Relaxed structures: amorphous Co80B13Hf7

A learned potential made each cell by melting and quenching, and DFT then relaxed it at 0 K.

A cell of the glass, with its volume free (B13Co79Hf7), relaxed in r2SCAN:
99
Lattice="10.2331 0 0 0 10.2331 0 0 0 10.2331" pbc="T T T"
Co 9.167 3.394 0.121
Co 0.009 7.028 0.275
Co 6.04 7.315 0.29
Co 3.895 8.513 0.394
Co 8.083 5.805 0.585
Co 9.743 9.246 0.578
Co 4.786 2.942 0.848
Co 2.255 6.796 0.799
Co 7.253 2.099 1.194
Co 2.732 4.537 1.345
Co 6.058 4.78 1.308
Co 0.885 2.773 1.428
Co 9.393 1.167 1.512
B 7.926 4.002 1.539
Co 7.453 9.692 1.559
Co 4.416 6.443 1.803
Hf 1.674 10.2 1.764
Hf 4.988 0.382 2.01
B 6.744 6.602 1.996
Co 3.055 2.2 2.118
Co 8.438 7.664 2.133
Hf 0.06 5.238 2.179
Co 0.684 7.878 2.496
Co 3.223 8.328 2.61
Co 5.821 8.219 2.837
Co 9.057 2.942 2.94
Co 4.336 4.346 3.042
Co 6.522 3.162 3.116
Co 7.84 5.259 3.084
Co 2.397 6.122 3.14
Co 9.408 9.827 3.124
B 5.843 5.753 3.207
Co 7.398 1.002 3.435
Co 2.038 3.732 3.515
Co 0.832 1.655 3.636
B 7.473 9.082 3.649
Co 3.026 0.419 3.87
Co 4.57 2.271 4.091
B 4.278 8.949 4.093
B 0.769 6.847 4.22
Co 4.438 6.592 4.363
B 8.132 3.774 4.543
Co 9.237 7.918 4.451
Co 5.574 0.093 4.572
Co 7.029 7.062 4.603
Co 0.86 9.512 4.722
Co 0.056 3.561 4.897
Co 6.25 4.729 4.906
Co 2.548 7.941 4.883
Co 9.356 5.636 4.954
Co 1.776 5.332 5.272
Co 3.971 4.366 5.371
Co 6.745 2.432 5.547
Co 2.506 2.584 5.452
B 1.331 1.035 5.623
Hf 9.046 1.193 5.626
Co 7.5 9.279 5.678
Co 4.699 8.331 6.016
Co 3.176 0.019 6.057
Co 0.667 7.349 6.202
B 9.566 8.933 6.176
Co 4.726 1.804 6.447
B 5.55 10.017 6.453
Co 5.888 6.443 6.563
Co 3.439 6.241 6.762
Co 8.415 7.191 6.834
Hf 8.047 4.424 6.889
Co 0.502 2.613 7.012
Co 0.417 5.1 7.15
Co 0.871 10.012 7.119
Co 5.338 4.271 7.232
Co 2.611 8.361 7.355
Co 6.811 0.706 7.513
Co 2.628 4.054 7.494
Co 2.561 1.654 7.661
B 6.416 2.662 7.738
Co 6.561 8.487 7.745
Co 8.754 9.7 7.882
Co 4.469 10.074 8.141
Co 8.424 2.221 8.192
Co 10.224 7.964 8.313
B 2.465 10.084 8.438
B 9.861 3.658 8.484
Co 4.531 7.646 8.523
Co 4.414 2.673 8.613
Co 1.854 6.471 8.606
Co 6.765 6.105 8.672
Co 9.253 5.736 8.862
Hf 0.452 1.245 9.31
Co 6.869 3.894 9.455
Hf 4.2 5.254 9.477
Co 6.014 1.541 9.603
Co 8.108 8.01 9.567
Co 1.689 8.813 9.703
Co 8.08 0.459 9.806
Co 1.03 4.602 9.78
Co 2.551 2.883 9.937
Co 5.975 9.507 9.861
Co 3.404 0.735 10.065

A cell of the glass, with its volume free (B13Co81Hf7), relaxed in r2SCAN:
101
Lattice="10.303 0 0 0 10.303 0 0 0 10.303" pbc="T T T"
Co 8.31 0.801 0.001
Co 4.316 1.034 0.084
Co 1.356 2.893 0.114
Co 1.292 6.49 0.081
B 7.123 6.883 0.059
Co 6.48 2.778 0.518
Co 8.897 2.983 0.908
Co 0.191 1.003 1.073
Co 9.931 5.023 1.222
Hf 3.829 6.476 1.19
Co 2.286 0.039 1.346
B 2.042 8.268 1.288
Co 2.077 4.606 1.417
Co 4.219 9.093 1.42
B 8.869 9.841 1.539
Co 6.095 7.744 1.571
Hf 6.377 0.247 1.769
Co 8.855 7.689 1.838
Hf 7.107 5.231 1.867
Co 3.069 2.333 1.988
Co 4.781 3.969 1.954
Co 0.607 2.982 2.407
Co 1.013 6.816 2.381
Co 0.395 9.171 2.451
Co 8.888 1.323 2.66
Co 6.905 2.728 2.766
B 0.657 4.871 3.116
Co 3.834 0.387 3.156
Co 2.904 8.173 3.176
Co 1.29 1.06 3.339
Co 9.201 5.903 3.322
Co 8.922 3.652 3.484
Co 5.043 6.271 3.471
Co 7.279 7.367 3.528
Co 8.25 9.525 3.49
B 5.618 4.289 3.737
Co 5.274 8.826 3.753
Co 4.888 2.376 3.925
Hf 2.975 4.598 3.861
B 1.136 8.095 4.088
Co 6.588 0.668 4.523
Co 7.058 5.358 4.58
Co 9.473 7.736 4.612
Co 0.03 9.891 4.614
Co 0.978 6.073 4.747
Co 2.813 1.931 4.796
Co 0.624 3.408 4.86
B 7.002 8.762 4.902
Co 8.895 1.549 4.955
Co 2.445 9.739 4.99
Co 7.01 3.086 5.097
B 5.907 7.189 5.153
Co 3.803 7.433 5.225
Co 4.572 0.221 5.546
Co 9.108 5.034 5.515
Co 4.853 4.796 5.58
Co 0.767 1.309 5.973
Co 8.277 9.787 6.042
Co 7.747 7.17 6.11
Co 1.208 8.031 6.068
B 9.996 6.693 6.35
Co 4.869 2.489 6.397
Co 2.628 3.49 6.486
B 10.213 9.677 6.536
Co 2.756 5.943 6.602
Co 5.978 8.945 6.609
Co 9.227 3.023 6.752
Co 7.113 1.494 6.88
Co 0.714 4.79 6.921
Co 2.843 0.919 6.968
Hf 6.886 4.598 7.19
Co 5.173 6.754 7.169
Co 3.526 8.745 7.229
Co 9.378 8.283 7.726
Co 9.076 5.791 7.838
Co 1.402 9.553 7.825
Co 5.113 0.566 7.945
Co 4.269 4.552 7.876
Co 9.607 0.705 7.961
Co 0.958 2.568 7.952
Co 1.061 6.96 8.176
Co 7.254 7.189 8.38
Co 7.461 9.909 8.358
Co 3.328 2.387 8.604
Co 5.677 2.833 8.722
Co 8.109 2.556 8.811
Co 3.435 6.571 8.833
B 3.376 10.239 8.77
Co 2.077 4.652 8.877
Co 9.993 4.18 9.202
Co 1.701 0.826 9.449
Hf 5.286 8.624 9.386
B 6.344 0.98 9.556
B 10.003 1.929 9.592
Co 5.582 5.624 9.595
Co 7.707 4.754 9.699
Co 2.652 8.6 9.713
Co 9.181 6.645 9.959
Hf 0.102 8.982 10.058
Co 3.891 3.878 10.211
Co 7.821 8.768 10.3

A cell of the glass, with its volume free (B13Co79Hf7), relaxed in r2SCAN:
99
Lattice="10.2363 0 0 0 10.2363 0 0 0 10.2363" pbc="T T T"
Co 2.325 8.335 0.097
Co 0.076 1.03 0.249
Co 1.058 5.854 0.251
Co 10.211 7.972 0.314
Co 3.547 6.301 0.495
B 4.788 8.074 0.514
Co 8.36 2.49 0.569
Co 0.381 3.442 0.61
Co 4.081 0.115 0.672
Co 9.049 5.258 0.656
Co 7.704 7.152 0.731
Co 2.236 2.071 0.809
Co 6.575 1.011 1.011
Co 4.789 2.554 1.155
Co 6.572 4.343 1.238
Co 2.615 4.241 1.617
Hf 8.584 9.586 1.637
B 4.642 4.84 1.71
Co 5.611 6.653 1.763
Co 5.95 9.125 1.935
Co 1.7 6.925 2.125
Co 3.655 8.234 2.116
B 6.601 2.664 2.34
B 7.658 5.662 2.289
Co 9.643 6.833 2.332
Hf 1.557 9.806 2.267
Co 0.236 1.981 2.5
Co 8.539 3.749 2.481
Co 0.413 4.694 2.653
B 4.239 10.115 2.673
Co 3.186 1.675 2.812
Co 8.108 1.498 3.007
Co 7.482 7.494 3.062
Co 3.625 5.883 3.174
Co 4.782 3.551 3.295
Co 5.692 1.094 3.491
Co 6.104 5.498 3.868
Co 2.508 7.846 4.135
Co 7.353 9.528 4.092
Co 9.649 0.185 4.195
Co 8.617 5.389 4.209
Co 9.465 8.157 4.209
Co 0.902 6.254 4.342
Hf 5.138 8.062 4.268
Co 7.022 3.32 4.384
Hf 2.189 3.832 4.388
Co 3.273 9.989 4.472
Co 1.383 1.306 4.572
Co 9.542 2.886 4.554
Co 3.824 1.969 5.061
B 10.216 4.716 5.291
Co 7.378 7.147 5.319
Co 7.677 1.174 5.373
B 5.785 2.047 5.385
Co 3.228 6.121 5.573
Co 4.942 4.081 5.768
B 6.894 5.037 5.8
Co 5.346 0.004 5.898
Co 9.577 6.687 6.085
Hf 1.165 8.431 6.138
B 8.799 2.481 6.39
Co 5.408 6.496 6.387
Co 10.026 0.895 6.485
Co 3.717 8.416 6.539
Co 0.558 3.173 6.616
Hf 8.44 9.162 6.587
Co 8.724 4.505 6.704
Co 1.302 5.422 6.781
Co 6.934 2.924 6.874
Hf 2.398 0.848 6.975
Co 2.853 3.472 7.017
Co 4.847 1.938 7.211
Co 6.067 8.465 7.432
Co 7.629 6.558 7.576
Co 6.718 0.644 7.795
Co 6.149 4.836 7.863
Co 3.798 5.625 7.875
B 4.531 3.669 8.09
B 2.501 8.92 8.198
Co 4.339 10.056 8.324
Co 9.016 2.443 8.387
Co 9.804 6.762 8.406
B 0.076 0.789 8.463
Co 1.957 6.908 8.488
Co 0.408 9.124 8.483
Co 0.09 4.508 8.71
Co 1.26 2.431 8.767
Co 4.205 7.79 8.812
Co 7.974 4.486 9.133
Co 8.158 8.297 9.076
Co 3.739 2.112 9.254
Co 6.351 2.7 9.301
Co 2.443 4.345 9.318
Co 8.333 0.354 9.412
Co 5.997 6.575 9.476
Co 2.099 0.255 9.568
B 5.44 0.938 9.566
Co 6.168 9.245 9.791
Co 4.756 4.458 9.909

A cell of the glass, with its volume free (B13Co81Hf7), relaxed in r2SCAN:
101
Lattice="10.2956 0 0 0 10.2956 0 0 0 10.2956" pbc="T T T"
Co 1.22 10.218 0.098
Co 0.426 5.954 0.209
Co 8.645 9.579 0.394
Co 5.545 1.299 0.55
Co 9.647 1.501 0.627
Co 7.685 3.05 0.617
Co 6.132 9.22 0.582
Co 8.415 5.513 0.738
Co 1.62 2.601 0.813
Co 3.84 3.453 1.004
Co 2.731 5.731 1.016
Co 1.792 8.041 0.993
Co 3.79 9.498 1.24
Hf 5.679 5.661 1.349
Co 10.078 3.928 1.458
Co 9.504 7.504 1.704
Co 7.375 0.806 1.795
B 3.555 7.341 1.777
Co 2.058 0.352 2.166
Co 4.11 1.478 2.29
Co 5.971 3.051 2.342
B 5.5 10.089 2.449
Co 1.003 5.995 2.528
Co 7.446 8.876 2.461
Co 2.121 3.98 2.673
Co 7.908 4.318 2.658
Co 5.109 8.034 2.663
Hf 9.841 9.9 2.745
Co 0.754 2.055 2.841
Co 8.7 2.225 2.834
B 9.336 5.73 2.833
Co 7.531 6.738 3.076
Co 3.763 5.946 3.314
Hf 1.985 8.2 3.611
B 2.809 1.766 3.701
Co 10.163 4.01 3.838
Co 4.063 3.483 3.862
Co 5.839 1.349 3.964
Co 6.134 4.841 3.997
Co 3.94 10.08 4.006
B 5.533 6.81 4.183
Co 9.843 7.208 4.209
Co 7.954 0.343 4.441
Co 1.549 0.447 4.511
B 8.198 8.392 4.526
Co 6.102 9.112 4.497
Co 9.87 1.662 4.81
Co 7.797 2.913 4.946
Co 8.552 5.188 4.92
Co 1.748 2.843 4.995
B 7.167 6.703 4.979
Hf 1.73 5.373 5.064
Co 3.958 7.814 5.185
Co 5.583 3.22 5.641
Co 4.53 5.496 5.62
Co 3.74 1.61 5.729
B 3.496 3.746 5.889
Hf 10.059 9.307 5.917
Co 2.595 9.556 6.051
Co 6.44 1.171 6.247
Co 9.923 3.568 6.261
Co 8.585 7.063 6.401
Co 5.965 7.504 6.356
Co 1.646 7.466 6.454
Co 7.426 9.364 6.482
Co 6.769 5.239 6.571
Co 4.934 9.802 6.63
Co 0.93 1.298 6.755
Co 8.733 1.32 6.808
B 8.729 4.991 7.158
Co 2.146 3.385 7.322
Co 3.02 5.671 7.394
Co 7.271 3.145 7.508
Co 0.519 5.428 7.507
Co 4.689 3.988 7.62
B 0.125 7.518 7.783
Co 3.724 8.149 7.776
Co 2.965 0.619 7.872
B 7.287 6.939 8.012
Co 5.001 1.751 8.084
Co 1.342 9.215 8.126
Co 5.287 6.332 8.277
Co 8.628 8.681 8.276
Co 6.159 8.555 8.493
Co 9.863 0.374 8.698
Co 9.061 6.323 8.749
Hf 7.258 0.818 9.008
Co 1.324 1.899 8.974
Hf 9.528 3.5 9.045
Co 2.004 6.98 9.029
B 3.354 2.985 9.069
Co 7.115 4.996 9.081
Co 4.617 9.958 9.21
Co 1.763 4.372 9.48
Co 3.976 5.059 9.568
B 2.799 9.024 9.608
Co 5.676 3.32 9.737
Co 10.254 8.18 9.866
Co 3.292 1.259 10.245
Co 7.476 7.455 10.204
Co 4.285 7.551 10.172
